Relaxed structures: amorphous SiO2/HfO2 with an oxide layer of 50% Nb and 50% Pa

Each slab has the added oxide between SiO2 below and HfO2 above. Learned potentials melted, quenched and relaxed it. DFT then relaxed only its middle, for up to 12 steps.

A slab (Hf24Nb4O116Pa4Si24), relaxed in r2SCAN:
172
Lattice="10.5 0 0 0 10.5 0 0 0 30" pbc="T T F"
O 2.17 0.05 5.296
O 4.675 0.869 5.321
O 9.89 1.242 5.255
O 7.197 1.579 5.498
O 4.207 8.718 5.657
O 5.341 3.475 5.776
Si 0.76 0.581 5.949
Si 3.661 10.243 5.926
Si 5.706 1.906 6.041
O 4.379 6.017 6.035
O 2.787 3.875 6.138
Si 8.631 1.666 6.248
Si 4.265 4.461 6.49
Si 4.683 7.5 6.648
O 0.191 9.733 6.655
O 8.65 3.185 6.838
O 0.354 4.46 6.806
O 1.183 1.843 6.874
O 6.298 7.531 6.91
Si 1.56 3.396 7.085
O 8.454 5.859 7.212
Si 9.352 4.511 7.441
O 8.646 0.603 7.491
O 3.704 10.429 7.551
O 5.608 1.663 7.658
Si 7.62 7.162 7.797
O 8.622 8.437 7.793
Si 9.533 9.768 7.798
O 3.813 7.754 8.004
O 4.452 4.374 8.114
Si 4.726 0.668 8.581
O 2.054 3.38 8.63
O 9.582 4.357 9.037
Si 3.22 4.341 9.208
O 2.435 5.789 9.2
O 7.045 6.773 9.245
O 10.31 9.607 9.214
Si 3.207 7.217 9.369
O 5.754 10.166 9.355
O 3.822 1.376 9.723
O 10.266 6.941 9.706
O 2.071 8.266 9.773
Si 10.219 5.404 10.105
Si 0.494 8.422 10.082
O 4.468 6.95 10.321
Si 6.083 6.937 10.551
O 3.642 4.023 10.693
Si 6.011 9.915 10.973
Si 3.418 0.863 11.229
O 6.409 8.36 11.213
O 1.85 0.457 11.266
O 6.434 5.629 11.402
O 0.105 5.005 11.543
O 7.255 0.241 11.555
O 0.364 8.74 11.627
O 4.501 10.193 11.601
O 3.716 2.032 12.321
Si 3.501 3.648 12.28
Si 0.899 10.133 12.364
O 10.024 0.364 12.74
O 2.033 3.951 12.842
Si 6.114 5.199 12.946
O 4.659 4.468 13.024
Si 0.763 4.916 13.177
Nb 8.105 0.247 13.385
O 2.063 9.705 13.423
O 7.269 4.269 13.491
O 1.366 6.371 13.567
O 6.127 6.62 13.729
O 6.051 0.307 13.857
O 3.828 7.943 13.907
O 10.093 4.318 14.061
O 8.366 1.777 14.325
O 8.34 9.328 14.459
Nb 1.886 7.996 14.578
O 0.193 8.559 14.626
Si 5.065 7.282 14.737
Pa 4.307 10.465 14.779
Pa 8.253 3.684 15.31
O 3.279 1.836 15.383
O 5.576 8.559 15.579
O 4.634 6.058 15.714
O 2.704 9.383 15.94
O 1.702 4.232 16.108
O 9.352 6.532 16.07
Nb 9.284 8.382 16.133
O 6.411 3.464 16.156
O 2.192 6.842 16.283
O 5.346 0.429 16.524
Nb 2.534 2.737 16.849
O 9.617 3.99 16.95
Si 3.665 6.312 16.988
O 7.804 8.91 17.031
O 8.176 1.938 17.082
O 1.104 1.603 17.211
O 0.237 8.686 17.262
Pa 0.493 5.565 17.469
Hf 6.181 1.999 17.607
O 4.075 7.723 17.655
Hf 5.82 9.026 17.675
O 3.509 5.016 17.909
O 4.13 2.584 17.988
Hf 2.245 8.842 17.98
Hf 9.83 2.194 18.158
O 1.137 3.726 18.661
O 3.922 9.935 18.693
O 6.515 0.154 18.8
O 9.703 6.319 18.794
O 6.474 7.565 18.846
O 1.767 7.084 18.978
O 9.433 0.489 19.061
O 6.343 3.184 19.28
O 1.488 10.036 19.483
O 9.386 3.265 19.841
Hf 4.202 4.071 19.76
O 4.237 6.302 20.008
O 2.945 2.367 20.307
Hf 6.065 6.774 20.547
Pa 3.387 0.175 20.634
Hf 1.093 3.404 20.643
O 8.578 8.841 20.6
Hf 10.275 10.17 20.569
Hf 9.441 6.873 20.686
Hf 7.029 10.313 20.681
Hf 7.611 3.446 20.827
O 7.867 5.657 20.785
O 2.655 4.722 20.914
Hf 2.43 6.813 20.874
O 5.295 1.002 21.143
O 3.147 8.655 21.072
O 7.854 1.501 21.232
O 5.654 4.665 21.206
O 0.296 5.3 21.23
O 0.48 8.223 21.246
O 0.557 1.459 21.26
O 5.869 8.632 21.298
O 4.177 3.246 22.88
O 9.428 3.24 22.876
O 9.422 6.75 22.876
O 4.17 6.755 22.884
O 4.168 10.253 22.881
O 9.418 10.251 22.874
O 1.455 3.248 23.068
O 6.705 3.248 23.068
O 1.448 6.75 23.075
O 6.697 6.751 23.077
O 6.696 10.249 23.076
O 1.446 10.251 23.075
Hf 0.334 1.5 23.36
Hf 5.584 1.5 23.363
Hf 0.339 4.995 23.359
Hf 5.588 4.997 23.364
Hf 0.333 8.501 23.361
Hf 5.581 8.501 23.369
Hf 2.921 3.248 24.462
Hf 8.172 3.245 24.459
Hf 2.919 6.75 24.465
Hf 8.172 6.748 24.461
Hf 8.169 10.248 24.461
Hf 2.917 10.251 24.465
O 4.212 1.5 24.837
O 9.462 1.495 24.834
O 4.216 4.999 24.833
O 9.466 4.994 24.827
O 4.21 8.505 24.841
O 9.462 8.5 24.831
O 1.769 1.503 24.89
O 7.022 1.501 24.889
O 1.775 4.997 24.888
O 7.027 4.996 24.889
O 1.77 8.5 24.888
O 7.022 8.499 24.891

A slab (Hf24Nb4O116Pa4Si24), relaxed in r2SCAN:
172
Lattice="10.5 0 0 0 10.5 0 0 0 30" pbc="T T F"
O 2.688 8.373 5.419
O 8.114 7.74 5.516
O 5.634 8.903 5.458
O 0.233 7.231 5.74
O 8.917 5.226 5.751
O 9.83 2.774 5.963
O 2.514 5.866 6.088
Si 4.132 8.754 6.12
O 1.936 1.716 6.239
O 7.098 3.295 6.167
Si 9.237 6.753 6.178
Si 1.753 7.309 6.266
Si 7.04 8.724 6.262
O 4.581 2.198 6.428
O 4.945 4.82 6.409
Si 8.638 3.799 6.464
O 7.721 10.191 6.482
O 3.812 10.216 6.728
O 10.269 0.332 6.835
Si 0.407 1.832 6.79
Si 5.612 3.394 6.832
Si 3.354 1.25 6.94
Si 3.883 5.871 6.984
O 4.424 7.41 7.008
Si 8.854 0.055 7.594
O 9.16 6.843 7.801
O 6.888 8.104 7.784
O 1.863 7.658 7.885
O 8.757 3.938 8.091
O 0.353 2.418 8.329
O 8.46 1.379 8.444
O 5.71 3.415 8.437
O 3.043 1.366 8.508
O 3.432 5.638 8.539
O 9.001 9.326 8.639
Si 8.254 7.881 8.656
Si 9.342 2.672 8.922
Si 2.546 6.866 9.163
Si 3.565 1.123 10.021
Si 5.584 3.448 10.027
O 1.121 6.376 9.986
O 8.806 7.3 10.138
O 3.14 7.997 10.12
O 4.433 10.222 10.142
O 5.254 4.983 10.326
O 4.492 2.366 10.478
O 9.471 3.003 10.479
O 5.519 7.6 10.744
O 6.933 3.1 10.817
Si 10.301 6.983 10.8
Si 4.355 8.766 10.862
O 2.263 1.139 10.964
Si 5.173 6.13 11.422
Si 8.301 2.821 11.587
O 0.441 8.25 11.586
O 8.383 1.284 12.005
O 10.009 5.894 12.036
O 3.684 6.092 12.077
O 1.781 3.815 12.517
O 6.248 5.769 12.546
O 4.262 9.007 12.473
O 6.733 9.803 12.597
Nb 1.885 1.563 12.81
O 8.549 3.841 12.818
Si 8.066 0.103 13.05
Si 0.242 8.972 13.055
O 9.226 9.516 13.052
O 1.263 10.223 13.157
Si 9.196 5.235 13.312
Pa 1.987 5.651 13.258
Si 5.529 9.184 13.492
O 3.393 1.632 13.57
Si 6.468 6.215 14.089
O 8.135 6.173 14.112
O 0.542 2.096 14.236
O 0.318 7.781 14.168
O 5.969 7.777 14.209
O 10.409 4.989 14.398
O 7.94 0.797 14.492
O 2.897 7.249 14.608
O 5.218 10.311 14.611
O 2.502 4.485 14.961
O 5.734 5.192 15.09
Nb 0.637 3.368 15.529
O 9.373 9.43 16.233
O 4.425 2.125 16.269
Pa 9.947 7.415 16.338
Nb 5.159 0.352 16.425
O 9.609 2.892 16.387
Pa 4.187 4.229 16.439
Nb 2.925 7.769 16.383
Pa 8.606 0.858 16.482
O 1.426 8.912 16.709
O 4.014 9.373 16.711
O 6.947 2.057 16.807
O 1.831 2.752 16.788
O 1.299 6.28 16.767
O 6.797 9.908 16.829
O 4.008 6.223 16.899
O 8.427 6.26 16.957
O 5.535 4.236 18.209
O 0.184 0.79 18.395
O 5.409 0.692 18.506
O 2.92 4.274 18.534
O 2.705 0.743 18.644
O 0.358 4.273 18.63
O 0.192 7.698 18.556
O 2.775 7.768 18.613
O 5.64 7.77 18.577
O 8.04 0.766 18.693
O 7.985 4.23 18.74
Hf 7.001 6.133 18.71
O 8.096 7.952 18.696
Hf 1.494 2.487 18.844
Hf 6.776 2.568 18.842
Hf 1.474 9.563 18.785
Hf 1.467 5.981 18.909
Hf 6.719 9.48 18.962
Hf 4.082 0.742 20.122
Hf 4.207 4.293 20.11
Hf 9.442 4.252 20.136
Hf 4.217 7.717 20.087
Hf 9.444 0.777 20.165
O 5.287 2.545 20.23
O 5.372 5.935 20.184
Hf 9.429 7.8 20.184
O 0.059 2.483 20.349
O 0.08 9.546 20.291
O 0.064 6.029 20.407
O 5.266 9.511 20.393
O 2.759 2.535 20.538
O 2.81 5.995 20.542
O 8.037 6.091 20.497
O 2.752 9.501 20.524
O 8.025 2.479 20.576
O 8.026 9.566 20.621
O 3.923 0.767 22.244
O 9.172 0.769 22.243
O 3.918 4.277 22.241
O 9.169 4.269 22.244
O 3.924 7.769 22.241
O 9.173 7.772 22.241
O 1.396 0.771 22.439
O 6.646 0.77 22.435
O 1.393 4.27 22.439
O 6.643 4.271 22.438
O 1.399 7.772 22.433
O 6.648 7.772 22.441
Hf 2.509 2.521 22.728
Hf 7.76 2.521 22.727
Hf 2.511 6.022 22.725
Hf 7.76 6.021 22.727
Hf 2.515 9.522 22.727
Hf 7.764 9.521 22.728
Hf 5.18 0.769 23.825
Hf 10.427 0.768 23.827
Hf 5.172 4.271 23.825
Hf 10.423 4.269 23.827
Hf 5.177 7.771 23.827
Hf 10.43 7.771 23.823
O 3.883 2.526 24.196
O 9.132 2.522 24.2
O 1.073 6.021 24.248
O 3.88 6.024 24.202
O 9.133 6.024 24.198
O 3.888 9.52 24.201
O 9.139 9.522 24.201
O 1.073 2.52 24.254
O 6.323 2.519 24.25
O 6.322 6.019 24.252
O 1.079 9.519 24.25
O 6.329 9.522 24.253

A slab (Hf24Nb4O116Pa4Si24), relaxed in r2SCAN:
172
Lattice="10.5 0 0 0 10.5 0 0 0 30" pbc="T T F"
O 8.064 9.692 5.26
O 6.904 7.275 5.501
O 8.141 2.042 5.701
O 1.685 6.778 5.771
O 9.667 7.594 5.775
O 1.143 9.414 5.764
O 4.306 6.373 5.897
Si 8.178 8.204 5.965
O 1.596 1.596 6.078
O 2.412 4.269 6.139
Si 8.206 0.493 6.254
Si 0.683 7.931 6.298
Si 2.838 5.842 6.424
O 10.346 3.455 6.453
Si 0.858 0.258 6.646
Si 5.647 7.048 6.553
Si 1.409 3.101 6.712
O 9.749 0.4 6.769
Si 8.802 3.103 6.777
O 8.108 4.556 6.952
O 6.993 0.261 7.349
O 5.395 8.51 7.282
O 7.948 8.412 7.585
O 6.148 6.028 7.701
O 0.767 7.976 7.929
O 2.857 6.079 8.018
Si 6.639 9.309 8.018
O 8.52 2.298 8.174
O 1.36 10.481 8.169
O 1.627 2.932 8.299
Si 7.375 5.182 8.27
Si 0.899 9.18 9.02
O 6.852 3.969 9.203
O 8.319 6.101 9.198
O 3.729 4.085 9.43
Si 7.576 2.556 9.48
Si 2.688 2.841 9.546
Si 3.448 5.681 9.452
O 6.411 9.269 9.572
O 3.686 1.547 9.7
O 9.906 9.433 9.695
O 6.321 1.627 9.881
O 4.771 6.498 9.933
O 1.864 8.929 10.306
O 2.306 5.983 10.547
Si 4.952 1.467 10.748
O 8.59 2.537 10.735
Si 8.348 6.137 10.819
O 1.785 2.954 10.875
Si 9.336 9.094 11.181
Si 6.4 9.444 11.166
O 9.378 4.994 11.301
O 8.954 7.532 11.299
O 6.857 5.837 11.423
Si 5.417 6.599 11.43
O 5.236 0.018 11.498
O 7.934 9.858 11.572
O 5.846 8.102 11.847
Si 9.073 3.535 11.896
Si 1.666 9.019 11.948
O 4.573 2.263 12.096
Si 2.577 6.108 12.145
O 0.069 9.425 12.201
Si 1.485 3.27 12.428
O 4.211 6.089 12.407
O 10.384 2.952 12.635
O 1.946 7.534 12.581
O 2.566 10.13 12.648
O 1.877 4.801 12.799
O 7.949 3.677 13.018
Hf 3.752 1.047 13.517
O 2.076 2.186 13.451
Si 7.899 3.552 14.609
O 4.571 10.11 14.74
Pa 10.489 0.97 14.962
O 6.346 3.255 14.981
O 9.437 9.635 14.978
O 8.559 2.15 15.142
O 4.053 2.211 15.221
O 8.353 4.857 15.446
O 0.615 2.76 15.563
O 2.683 4.942 15.589
O 2.015 0.453 15.708
O 5.507 5.871 15.984
O 2.778 7.616 15.959
O 7.287 0.053 16.516
Pa 2.522 2.926 16.458
Pa 3.617 9.523 16.453
Nb 3.774 6.089 16.553
Pa 6.332 2.029 16.651
O 7.719 7.726 16.665
Nb 8.665 9.317 16.691
Hf 7.344 5.742 16.895
O 10.077 0.521 17.015
O 4.912 8.059 17.202
O 10.248 7.95 17.254
O 4.641 0.864 17.372
O 4.05 4.031 17.422
O 6.64 3.942 17.703
O 0.955 4.084 17.757
O 8.855 5.621 18.532
O 3.693 6.195 18.642
O 1.791 1.846 18.697
O 6.87 1.694 18.757
O 9.012 9.575 18.762
O 6.309 6.175 18.9
O 3.743 9.525 18.916
O 9.48 2.628 18.971
Nb 10.398 7.93 19.04
O 1.079 9.471 18.968
Hf 10.455 0.806 19.053
Nb 10.318 4.405 19.112
O 0.852 6.238 19.131
O 6.335 9.458 19.116
Hf 5.011 4.436 19.167
Hf 5.076 7.855 19.252
Hf 5.095 0.625 19.423
O 4.433 2.522 19.47
Hf 7.878 2.451 20.427
Hf 7.716 5.941 20.432
O 8.911 7.666 20.353
Hf 2.631 2.446 20.46
Hf 2.404 6.116 20.458
Hf 2.43 9.53 20.524
Hf 7.773 9.518 20.48
O 8.975 0.738 20.605
O 3.54 4.46 20.604
O 1.053 4.161 20.706
O 8.888 4.303 20.728
O 3.63 7.737 20.709
O 6.376 4.206 20.767
O 3.648 0.66 20.881
O 1.113 0.768 20.902
O 6.41 7.705 20.949
O 1.096 7.861 20.944
O 6.448 0.746 21.004
O 2.255 2.5 22.572
O 7.511 2.497 22.58
O 2.259 5.996 22.572
O 7.51 5.99 22.577
O 2.255 9.493 22.571
O 7.504 9.499 22.579
O 4.98 2.496 22.765
O 10.231 2.5 22.776
O 4.983 5.996 22.774
O 10.232 5.999 22.769
O 4.979 9.499 22.774
O 10.225 9.496 22.764
Hf 0.841 0.746 23.052
Hf 6.095 0.748 23.063
Hf 6.097 4.245 23.06
Hf 0.846 4.25 23.057
Hf 0.845 7.75 23.054
Hf 6.093 7.747 23.06
Hf 3.507 2.495 24.156
Hf 8.759 2.497 24.167
Hf 3.507 5.995 24.16
Hf 8.76 5.996 24.162
Hf 3.504 9.496 24.159
Hf 8.758 9.495 24.161
O 2.208 0.746 24.525
O 7.461 0.75 24.539
O 7.462 4.246 24.538
O 2.209 4.251 24.535
O 2.212 7.748 24.529
O 7.464 7.746 24.53
O 9.903 0.742 24.58
O 4.649 0.751 24.584
O 4.652 4.242 24.579
O 9.905 4.251 24.585
O 4.653 7.745 24.584
O 9.906 7.749 24.582

A slab (Hf24Nb4O116Pa4Si24), relaxed in r2SCAN:
172
Lattice="10.5 0 0 0 10.5 0 0 0 30" pbc="T T F"
O 3.106 8.949 5.274
O 0.48 10.253 5.303
O 5.95 8.423 5.426
O 4.925 0.256 5.755
O 8.492 9.428 5.862
O 8.967 1.576 6.004
Si 4.584 9.181 5.952
Si 1.683 9.349 5.997
O 7.892 6.78 6.101
Si 9.61 0.079 6.182
Si 7.364 8.308 6.27
O 0.907 7.991 6.391
O 6.48 2.259 6.518
O 8.209 4.13 6.694
O 10.202 5.732 6.813
Si 8.014 2.541 6.926
Si 5.309 1.259 6.959
Si 8.597 5.654 7.044
O 3.987 2.076 7.328
O 2.145 10.183 7.309
Si 0.682 6.831 7.469
O 4.511 8.769 7.546
O 10.131 0.107 7.739
O 2.105 6.207 7.841
O 7.072 8.589 7.853
O 5.833 0.377 8.222
Si 1.116 0.447 8.303
O 1.533 2.036 8.288
O 8.243 2.182 8.498
Si 3.064 2.583 8.526
Si 5.747 9.278 8.492
O 3.358 4.165 8.593
O 8.265 6.064 8.594
O 0.012 7.313 8.874
Si 2.675 5.5 9.161
Si 9.15 6.92 9.702
O 1.279 10.392 9.765
O 3.521 1.925 9.943
O 3.614 6.494 10.03
O 5.639 8.804 10.015
Si 8.231 1.928 10.079
O 1.496 4.965 10.166
O 8.925 0.503 10.43
O 8.823 8.372 10.406
O 6.726 1.843 10.668
O 9.06 3.164 10.725
O 9.146 5.878 10.938
O 2.055 8.351 11.113
Si 1.625 9.889 11.229
Si 9.165 9.676 11.316
Si 3.12 7.183 11.435
Si 3.284 1.941 11.543
Si 5.66 8.705 11.64
Si 9.196 4.452 11.693
Si 1.657 4.652 11.771
O 2.579 0.497 11.943
O 2.421 3.238 11.971
O 0.191 9.792 11.972
Si 6.139 1.323 12.098
O 5.86 10.234 12.108
O 4.273 8.033 12.15
O 4.697 2.03 12.303
O 2.474 5.969 12.309
O 6.71 7.644 12.266
O 0.17 4.465 12.38
O 8.476 9.727 12.774
O 8.072 4.319 12.856
O 7.224 1.813 13.205
Si 6.802 7.403 13.894
Si 7.506 3.24 13.954
O 8.347 6.983 14.19
Nb 9.772 9.819 14.265
O 0.69 0.544 14.565
O 6.108 3.646 14.648
O 1.411 5.081 14.638
O 5.881 6.312 14.62
O 0.11 8.188 14.57
O 6.313 8.816 14.56
O 3.229 2.866 15.05
O 8.594 3.129 15.148
O 5.075 1.001 15.225
Pa 9.954 6.316 15.388
O 8.587 10.039 15.566
Pa 2.475 0.635 15.802
Nb 4.937 2.735 15.947
O 2.191 9.12 15.882
Nb 2.115 4.409 16.127
Pa 6.311 9.793 16.403
O 4.079 4.685 16.468
Hf 5.773 5.816 16.542
O 1.399 2.63 16.574
O 7.953 5.603 16.577
O 10.451 4.676 16.711
O 1.912 6.284 16.941
O 4.66 7.386 17.029
Hf 8.443 3.64 17.054
O 4.143 10.025 17.1
O 7.05 1.075 17.27
O 6.346 3.658 17.312
O 9.911 7.167 17.29
O 7.237 8.123 17.265
O 3.944 1.99 17.421
Hf 2.938 8.124 17.474
O 1.394 0.478 17.693
O 9.546 2.2 17.976
Nb 0.875 2.112 18.395
Hf 8.12 6.873 18.548
Hf 0.605 6.003 18.625
O 1.68 4.111 18.712
O 6.303 5.79 18.719
O 9.175 4.914 18.882
Hf 4.056 0.627 18.985
O 2.84 9.477 19.035
O 5.9 10.008 19.051
O 9.085 10.157 19.052
Hf 7.553 0.873 19.218
O 2.009 7.23 19.308
O 2.541 1.87 19.696
O 5.451 2.083 19.684
O 9.827 7.31 19.724
O 7.851 2.778 19.889
Pa 5.945 4.046 19.917
O 7.445 7.916 20.188
O 0.246 2.562 20.311
Hf 9.3 9.027 20.613
Hf 2.161 3.576 20.684
Hf 9.319 3.968 20.669
O 4.294 7.697 20.721
O 3.984 4.474 20.807
Hf 2.514 8.625 20.761
Hf 5.806 8.886 20.786
O 0.624 5.058 20.968
O 4.092 10.308 21.039
O 7.566 5.035 21.062
O 0.663 9.616 21.084
O 7.554 10.382 21.087
O 2.332 1.684 22.63
O 5.833 1.684 22.634
O 9.333 1.685 22.633
O 2.334 6.936 22.639
O 5.833 6.932 22.636
O 9.337 6.936 22.636
O 2.337 4.408 22.828
O 5.835 4.405 22.83
O 9.336 4.408 22.833
O 2.336 9.657 22.831
O 5.836 9.655 22.828
O 9.335 9.657 22.83
Hf 0.584 0.271 23.114
Hf 4.087 0.269 23.113
Hf 7.587 0.271 23.117
Hf 0.586 5.523 23.121
Hf 4.086 5.522 23.119
Hf 7.586 5.52 23.118
Hf 2.336 2.933 24.216
Hf 5.835 2.933 24.219
Hf 9.335 2.933 24.219
Hf 2.334 8.186 24.224
Hf 5.835 8.184 24.22
Hf 9.335 8.185 24.221
O 0.585 1.638 24.586
O 4.085 1.638 24.584
O 7.586 1.637 24.591
O 0.588 4.079 24.643
O 4.085 4.079 24.644
O 7.584 4.079 24.645
O 0.584 6.89 24.595
O 4.087 6.888 24.592
O 7.586 6.888 24.589
O 0.585 9.332 24.643
O 4.087 9.33 24.644
O 7.584 9.33 24.644

A slab (Hf24Nb4O116Pa4Si24), relaxed in r2SCAN:
172
Lattice="10.5 0 0 0 10.5 0 0 0 30" pbc="T T F"
O 5.563 3.87 5.465
O 8.309 4.967 5.479
O 2.836 3.386 5.699
O 0.028 6.51 5.739
O 0.514 9.245 5.855
O 0.252 3.848 5.963
O 1.137 1.319 6.157
Si 7.028 4.199 6.167
Si 9.777 5.136 6.201
Si 4.324 3.213 6.341
O 6.629 0.207 6.36
O 9.182 0.542 6.378
O 7.637 2.713 6.375
Si 1.472 2.885 6.436
O 4.456 1.588 6.47
O 4.326 9.26 6.519
Si 0.607 7.782 6.569
Si 0.201 0.11 6.69
Si 5.103 0.162 6.911
Si 7.81 1.194 6.875
O 2.194 7.564 6.887
O 6.644 5.121 7.462
Si 3.623 8.075 7.458
O 4.559 6.758 7.671
O 4.365 4.037 7.764
O 9.522 5.233 7.788
O 10.154 7.907 7.892
O 1.792 2.909 8.027
Si 5.218 5.362 8.23
O 0.399 10.289 8.311
O 5.194 0.178 8.519
O 7.838 1.337 8.477
O 3.38 8.829 8.883
Si 10.381 8.952 9.124
Si 9.527 4.735 9.339
O 8.341 3.642 9.534
O 5.816 2.592 9.645
Si 1.663 3.064 9.614
Si 4.304 9.964 9.643
Si 7.433 2.307 9.686
O 0.521 4.228 9.76
O 4.957 5.49 9.846
O 8.924 9.076 9.905
O 3.589 0.803 10.206
O 3.218 3.279 10.157
Si 4.419 2.203 10.434
O 9.188 5.918 10.4
O 1.058 1.821 10.477
O 0.67 8.821 10.566
O 5.285 9.43 10.808
O 7.821 1.593 11.075
Si 4.101 5.772 11.229
O 2.472 5.583 11.379
Si 9.695 8.991 11.357
O 4.32 7.284 11.68
O 5.041 2.029 11.926
Si 9.271 6.131 12.011
Si 1.011 1.938 12.105
Si 4.922 8.665 12.2
O 9.469 7.729 12.31
O 9.325 10.241 12.276
Si 8.694 1.228 12.379
O 4.69 4.858 12.423
O 1.747 3.306 12.498
O 9.977 2.176 12.562
Si 1.635 4.917 12.626
O 0.085 5.383 12.599
O 1.688 0.649 12.794
O 7.904 5.901 12.823
O 3.747 9.499 12.931
O 6.219 8.432 13.142
O 7.705 1.374 13.637
Nb 5.824 2.026 13.618
Si 2.457 10.054 13.704
O 1.491 8.764 14.047
O 2.315 5.196 14.091
O 3.968 2.759 14.211
Nb 4.46 4.511 14.301
O 6.24 3.7 14.395
O 5.342 0.558 14.531
Pa 7.309 7.176 14.504
O 5.402 6.272 15.015
O 2.829 0.188 15.157
O 9.274 8.376 15.328
O 0.139 0.294 15.447
O 8.138 5.613 15.447
Nb 0.671 8.126 15.643
O 0.108 6.276 15.732
O 7.072 9.862 15.957
O 3.74 4.802 16.071
O 4.637 8.554 16.109
Hf 1.678 5.044 16.323
O 0.934 3.093 16.434
O 2.347 7.118 16.351
Pa 8.857 0.055 16.469
Hf 1.641 1.155 16.539
Pa 4.933 0.001 16.564
Hf 4.291 6.713 16.752
O 3.374 2.199 17.122
O 7.279 7.33 17.05
O 8.617 2.168 17.16
Hf 8.997 6.125 17.165
O 6.01 1.626 17.317
O 0.415 8.819 17.366
O 2.712 10.261 17.822
O 0.271 5.115 17.971
O 0.339 0.958 18.086
O 2.793 5.141 18.172
Hf 10.236 3.028 18.294
O 8.313 4.54 18.34
O 5.466 9.593 18.528
O 8.296 9.814 18.48
Hf 7.076 2.782 18.57
O 5.295 3.997 18.642
O 5.062 6.864 18.622
Nb 3.458 3.153 18.682
Hf 6.943 8.142 18.864
O 8.909 7.083 19.014
O 1.595 3.166 19.24
Pa 1.513 9.416 19.317
O 1.599 7.342 19.627
O 8.998 2.23 19.685
O 3.97 1.791 19.826
Hf 1.568 5.37 19.873
O 6.683 1.429 19.976
Hf 5.257 5.474 20.109
Hf 5.067 0.162 20.198
Hf 8.516 0.354 20.206
Hf 8.481 5.553 20.232
O 6.812 6.792 20.405
O 6.894 4.255 20.593
O 3.41 4.621 20.585
O 10.279 4.64 20.58
O 3.347 9.547 20.572
O 10.263 9.722 20.558
O 6.89 9.509 20.669
O 1.586 0.302 22.279
O 5.091 0.299 22.279
O 8.589 0.303 22.28
O 1.595 5.552 22.293
O 5.094 5.551 22.293
O 8.596 5.556 22.299
O 1.59 3.025 22.484
O 5.093 3.024 22.481
O 8.592 3.028 22.487
O 1.594 8.272 22.476
O 5.092 8.27 22.477
O 8.593 8.275 22.485
Hf 3.342 4.14 22.773
Hf 6.842 4.142 22.778
Hf 10.343 4.143 22.78
Hf 3.343 9.388 22.759
Hf 6.841 9.388 22.763
Hf 10.344 9.39 22.761
Hf 1.589 1.55 23.867
Hf 5.09 1.55 23.866
Hf 8.589 1.55 23.868
Hf 1.596 6.806 23.874
Hf 5.093 6.804 23.875
Hf 8.595 6.807 23.881
O 3.341 0.257 24.231
O 6.839 0.256 24.235
O 10.338 0.255 24.236
O 3.346 5.509 24.247
O 3.34 2.698 24.296
O 6.839 2.697 24.3
O 10.34 2.697 24.302
O 6.843 5.509 24.253
O 10.35 5.509 24.256
O 3.344 7.954 24.295
O 6.841 7.952 24.296
O 10.347 7.953 24.295
